Relaxed point defects in HfTaB4 (Immm)

Each is one defect in a periodic cell, named by the atoms that it adds and removes. Nearby atoms may have rearranged, and its site needn't be the most stable one. Unless it was free, the lattice is the bulk crystal's, which may come from another functional.

One interstitial H atom (B32HHf8Ta8), relaxed in r2SCAN with the lattice free:
49
Lattice="-6.2401 5.3888 0.0012 -6.2401 -5.3888 -0.0012 0 -16.165 6.7895" pbc="T T T"
Ta -7.796 2.695 0.004
H -7.796 -4.43 0.284
B -6.236 -8.982 1.694
B -6.234 -7.192 1.696
B -7.796 -6.302 1.712
B -4.675 -6.289 1.703
B -10.92 -4.494 1.703
B -4.671 -4.494 1.703
B -1.556 -4.494 1.699
B -9.373 -3.584 1.722
B -6.218 -3.584 1.722
B -3.116 -3.593 1.696
B -9.362 -1.797 1.701
B -6.23 -1.797 1.701
B -3.117 -1.804 1.697
B -7.796 -0.895 1.703
B -4.677 -0.9 1.704
B -7.796 -4.498 1.757
Ta -6.239 -10.778 3.388
Ta -3.117 -10.781 3.4
Hf -10.915 -8.087 3.398
Hf -7.796 -8.082 3.39
Hf -4.677 -8.087 3.398
Hf -1.556 -8.082 3.394
Ta -6.235 -5.392 3.401
Ta -3.113 -5.389 3.389
B -7.796 -9.893 5.022
B -7.796 -15.267 5.09
B -4.678 -15.271 5.087
B -9.356 -14.368 5.094
B -6.236 -14.368 5.094
B -3.113 -14.372 5.087
B -9.357 -12.578 5.091
B -6.235 -12.578 5.091
B -3.115 -12.578 5.091
B -10.919 -11.678 5.088
B -7.796 -11.675 5.095
B -4.672 -11.678 5.088
B -1.556 -11.672 5.084
B -4.674 -9.882 5.088
B -6.239 -8.983 5.088
B -6.237 -7.189 5.092
Ta -4.68 -18.868 6.785
Ta -7.796 -18.816 6.786
Hf -9.355 -16.163 6.787
Hf -6.236 -16.163 6.787
Hf -3.145 -16.185 6.785
Ta -4.671 -13.479 6.786
Hf -6.207 -10.796 6.786
